Relaxed structures: Pm-3m BaSnO3(100) on F-43m InP(100)

2 cells of BaSnO3(100) on 2 of InP(100), with [01-1] along [001]; the film is strained by +0.9% and +0.9% in the plane and −0.3% along its normal. The learned potential PET-MAD placed the film on the substrate, for up to three pairs of terminations. DFT then relaxed up to 6 Å on each side of the interface, with the rest of the substrate held and the rest of the film rigid, and the same atoms of each slab alone.

The interface (10 Ba, 16 In, 30 O, 16 P and 10 Sn atoms), relaxed in r2SCAN+rVV10:
82
Lattice="4.162 4.162 0 -4.162 4.162 0 0 0 56" pbc="T T F"
In -0.001 0.005 7.025
P 0.001 2.387 7.233
P 0.001 5.946 7.231
In -2.08 6.242 8.786
In 2.078 6.242 8.787
P -2.088 4.161 10.274
P 2.088 4.16 10.274
In 0 0 11.737
In 0 4.162 11.737
P 0 2.081 13.209
P 0 6.243 13.209
In -2.081 2.081 14.68
In 2.081 2.081 14.68
P -2.081 4.162 16.152
P 2.081 4.162 16.152
In 0 0 17.623
In 0 4.162 17.623
P 0 2.081 19.095
P 0 6.243 19.095
In -2.081 2.081 20.566
In 2.081 2.081 20.566
P -2.081 4.162 22.038
P 2.081 4.162 22.038
In 0 0 23.509
In 0 4.162 23.509
P 0 6.241 24.928
P 0 2.089 25.032
In -1.99 6.159 26.465
In 1.991 6.159 26.465
P -2.216 4.117 27.922
P 2.218 4.117 27.922
In 0.001 3.248 28.927
O -1.614 2.468 30.421
O 1.615 2.468 30.421
Sn -2.2 4.58 30.5
Sn 2.201 4.58 30.5
O 0.001 4.748 30.483
O 0 0.126 30.865
Ba 0.001 2.478 32.623
O -1.984 4.551 32.557
O 1.986 4.551 32.557
Ba 0.001 6.55 32.606
O 0.001 0.397 34.6
O -2.118 2.451 34.618
O 2.119 2.451 34.618
Sn -2.081 4.531 34.614
Sn 2.082 4.531 34.614
O 0.001 4.495 34.676
Ba 0.001 2.451 36.664
O -2.08 4.532 36.664
O 2.082 4.532 36.664
Ba 0.001 6.613 36.664
O 0.001 0.37 38.719
O -2.08 2.451 38.719
O 2.082 2.451 38.719
Sn -2.08 4.532 38.719
O 0.001 4.532 38.719
Sn 2.082 4.532 38.719
Ba 0.001 2.451 40.774
O -2.08 4.532 40.774
O 2.082 4.532 40.774
Ba 0.001 6.613 40.774
O 0.001 0.37 42.829
O -2.08 2.451 42.829
O 2.082 2.451 42.829
Sn -2.08 4.532 42.829
O 0.001 4.532 42.829
Sn 2.082 4.532 42.829
Ba -0.002 2.448 44.849
Ba -0.002 6.61 44.849
O -2.081 4.533 44.881
O 2.081 4.533 44.881
O 0.001 0.368 46.919
O -2.08 2.45 46.919
O 2.082 2.45 46.919
Sn -2.082 4.53 46.941
O 0.001 4.53 46.919
Sn 2.08 4.53 46.941
Ba 0.002 2.45 48.831
Ba 0.002 6.612 48.831
O -2.083 4.53 48.971
O 2.079 4.53 48.971

The strained slab of Pm-3m BaSnO3(100) alone (10 Ba, 30 O and 10 Sn atoms), relaxed in r2SCAN+rVV10:
50
Lattice="4.162 4.162 0 -4.162 4.162 0 0 0 32" pbc="T T F"
O 0.001 0.386 6.798
O -2.08 2.467 6.798
O 2.082 2.467 6.798
Sn -2.08 4.548 6.803
O 0.001 4.548 6.798
Sn 2.082 4.548 6.803
Ba 0.001 2.467 8.768
O -2.08 4.548 8.813
O 2.082 4.548 8.813
Ba 0.001 6.629 8.768
O 0.001 0.387 10.858
O -2.08 2.468 10.858
O 2.082 2.468 10.858
Sn -2.08 4.549 10.865
O 0.001 4.548 10.858
Sn 2.082 4.549 10.865
Ba 0.001 2.468 12.908
O -2.08 4.549 12.908
O 2.082 4.549 12.908
Ba 0.001 6.63 12.908
O 0.001 0.387 14.963
O -2.08 2.468 14.963
O 2.082 2.468 14.963
Sn -2.08 4.549 14.963
O 0.001 4.549 14.963
Sn 2.082 4.549 14.963
Ba 0.001 2.468 17.017
O -2.08 4.549 17.017
O 2.082 4.549 17.017
Ba 0.001 6.63 17.017
O 0.001 0.387 19.072
O -2.08 2.468 19.072
O 2.082 2.468 19.072
Sn -2.08 4.549 19.072
O 0.001 4.549 19.072
Sn 2.082 4.549 19.072
Ba -0.002 2.465 21.093
O -2.081 4.55 21.125
O 2.081 4.55 21.125
Ba -0.002 6.627 21.093
O 0.001 0.385 23.162
O -2.079 2.467 23.162
O 2.083 2.467 23.162
Sn -2.081 4.547 23.185
O 0.001 4.547 23.162
Sn 2.081 4.547 23.185
Ba 0.002 2.467 25.075
Ba 0.002 6.629 25.075
O -2.083 4.548 25.214
O 2.079 4.548 25.214

The interface (10 Ba, 16 In, 30 O, 16 P and 10 Sn atoms), relaxed in r2SCAN+rVV10:
82
Lattice="4.162 4.162 0 -4.162 4.162 0 0 0 57.6" pbc="T T F"
P 0.004 6.188 7.108
In -1.606 6.25 8.931
In 1.603 6.253 8.941
P -2.086 4.17 10.342
P 2.081 4.167 10.339
In -0.003 0.025 11.838
In -0.002 4.137 11.833
P 0 2.081 13.302
P 0 6.243 13.302
In -2.081 2.081 14.773
In 2.081 2.081 14.773
P -2.081 4.162 16.245
P 2.081 4.162 16.245
In 0 0 17.716
In 0 4.162 17.716
P 0 2.081 19.188
P 0 6.243 19.188
In -2.081 2.081 20.659
In 2.081 2.081 20.659
P -2.081 4.162 22.131
P 2.081 4.162 22.131
In 0 0 23.602
In 0 4.162 23.602
P 0 2.081 25.074
P 0 6.243 25.074
In 2.05 2.088 26.505
In -2.043 2.104 26.598
P 2.106 4.104 28.014
P -2.058 4.251 28.046
In 0.054 7.715 29.447
In 0.054 4.2 29.544
P -0.413 1.784 30.371
O 0.673 4.363 31.646
O -1.231 1.893 31.818
Sn 0.914 6.457 31.987
Sn 1.287 2.155 32.056
O -2.906 4.275 32.428
O -1.014 6.595 32.499
O 0.891 2.396 34.045
Ba -0.951 4.301 34.124
O 1.22 6.196 34.054
Ba 3.205 4.396 34.165
Sn 1.095 2.259 36.123
O -3.073 4.329 36.066
O -0.987 6.395 36.067
Sn 1.104 6.393 36.107
O -0.981 2.268 36.194
O 1.124 4.32 36.208
O 1.098 2.243 38.168
Ba -0.983 4.324 38.168
Ba 3.179 4.324 38.168
O 1.098 6.405 38.168
O -0.983 2.243 40.223
Sn 1.098 2.243 40.223
O -3.064 4.324 40.223
O 1.098 4.324 40.223
O -0.983 6.405 40.223
Sn 1.098 6.405 40.223
O 1.098 2.243 42.277
Ba -0.983 4.324 42.277
Ba 3.179 4.324 42.277
O 1.098 6.405 42.277
O -0.983 2.243 44.332
Sn 1.098 2.243 44.332
O -3.064 4.324 44.332
O 1.098 4.324 44.332
O -0.983 6.405 44.332
Sn 1.098 6.405 44.332
O 1.097 2.243 46.385
Ba -0.986 4.321 46.353
Ba 3.176 4.321 46.353
O 1.097 6.405 46.385
O -0.983 2.241 48.422
Sn 1.097 2.241 48.445
O -3.064 4.322 48.422
O 1.098 4.322 48.422
O -0.983 6.403 48.422
Sn 1.097 6.403 48.445
Ba -0.982 4.322 50.335
Ba 3.18 4.322 50.335
O 1.095 2.241 50.474
O 1.095 6.403 50.474

The interface (10 Ba, 16 In, 30 O, 16 P and 10 Sn atoms), relaxed in r2SCAN+rVV10:
82
Lattice="4.162 4.162 0 -4.162 4.162 0 0 0 56" pbc="T T F"
In -0.001 0.005 6.861
P 0.001 2.387 7.068
P 0.001 5.946 7.066
In -2.08 6.242 8.621
In 2.078 6.242 8.622
P -2.088 4.161 10.109
P 2.088 4.16 10.109
In 0 0 11.573
In 0 4.162 11.573
P 0 2.081 13.044
P 0 6.243 13.044
In -2.081 2.081 14.516
In 2.081 2.081 14.516
P -2.081 4.162 15.987
P 2.081 4.162 15.987
In 0 0 17.459
In 0 4.162 17.459
P 0 2.081 18.93
P 0 6.243 18.93
In -2.081 2.081 20.402
In 2.081 2.081 20.402
P -2.081 4.162 21.873
P 2.081 4.162 21.873
In 0 0 23.345
In 0 4.162 23.345
P -0.001 2.087 24.81
P -0.001 6.238 24.811
In -2.082 2.084 26.289
In 2.079 2.085 26.289
P -2.364 4.165 27.837
P 2.36 4.165 27.838
In -0.002 4.172 28.455
O -0.003 4.184 30.619
O -0.002 0.033 30.773
Ba -2.083 2.1 30.793
Ba 2.078 2.1 30.793
Sn -0.002 0.024 32.74
O 0 2.133 32.745
O -0.005 6.239 32.737
O -2.057 4.182 32.762
Sn -0.002 4.185 32.762
O 2.052 4.188 32.762
O -0.003 0.022 34.787
Ba -2.084 2.105 34.821
Ba 2.079 2.105 34.82
O -0.002 4.189 34.819
Sn -0.002 0.024 36.851
O -0.002 2.105 36.851
O -2.083 4.186 36.851
Sn -0.002 4.186 36.851
O 2.079 4.186 36.851
O -0.002 6.268 36.851
O -0.002 0.024 38.906
Ba -2.083 2.105 38.906
Ba 2.079 2.105 38.906
O -0.002 4.186 38.906
Sn -0.002 0.024 40.96
O -0.002 2.105 40.96
O -2.083 4.186 40.96
Sn -0.002 4.186 40.96
O 2.079 4.186 40.96
O -0.002 6.268 40.96
O -0.002 0.024 43.015
Ba -2.083 2.105 43.015
Ba 2.079 2.105 43.015
O -0.002 4.186 43.015
Sn -0.002 0.024 45.06
O 0 2.105 45.063
O -2.082 4.185 45.064
Sn -0.001 4.186 45.06
O 2.08 4.185 45.064
O 0 6.267 45.063
O -0.003 0.023 47.109
O -0.003 4.185 47.109
Ba -2.085 2.102 47.164
Ba 2.077 2.102 47.164
Sn -0.004 0.022 49.125
O 0.001 2.103 49.133
O -2.085 4.183 49.132
Sn -0.004 4.184 49.125
O 2.077 4.183 49.132
O 0.001 6.265 49.133

The strained slab of Pm-3m BaSnO3(100) alone (10 Ba, 30 O and 10 Sn atoms), relaxed in r2SCAN+rVV10:
50
Lattice="4.162 4.162 0 -4.162 4.162 0 0 0 32" pbc="T T F"
O -0.004 0.029 6.79
O -0.004 4.191 6.79
Ba -2.084 2.109 6.937
Ba 2.078 2.109 6.937
Sn -0.003 0.029 8.816
O -0.003 2.11 8.847
O -2.084 4.19 8.847
Sn -0.003 4.191 8.816
O 2.078 4.19 8.847
O -0.003 6.272 8.847
O -0.003 0.029 10.883
Ba -2.084 2.11 10.906
Ba 2.078 2.11 10.906
O -0.003 4.191 10.883
Sn -0.003 0.029 12.93
O -0.003 2.11 12.93
O -2.084 4.191 12.93
Sn -0.003 4.191 12.93
O 2.078 4.191 12.93
O -0.003 6.273 12.93
O -0.003 0.029 14.985
Ba -2.084 2.11 14.985
Ba 2.078 2.11 14.985
O -0.003 4.191 14.985
Sn -0.003 0.029 17.04
O -0.003 2.11 17.04
O -2.084 4.191 17.04
Sn -0.003 4.191 17.04
O 2.078 4.191 17.04
O -0.003 6.273 17.04
O -0.003 0.029 19.094
Ba -2.084 2.11 19.094
Ba 2.078 2.11 19.094
O -0.003 4.191 19.094
Sn -0.002 0.029 21.139
O 0 2.11 21.143
O -2.083 4.19 21.144
Sn -0.002 4.191 21.139
O 2.079 4.19 21.144
O 0 6.272 21.143
O -0.003 0.028 23.189
Ba -2.085 2.107 23.244
Ba 2.077 2.107 23.244
O -0.003 4.19 23.189
Sn -0.005 0.027 25.205
O 0 2.108 25.212
O -2.085 4.188 25.212
Sn -0.005 4.189 25.205
O 2.077 4.188 25.212
O 0 6.27 25.212
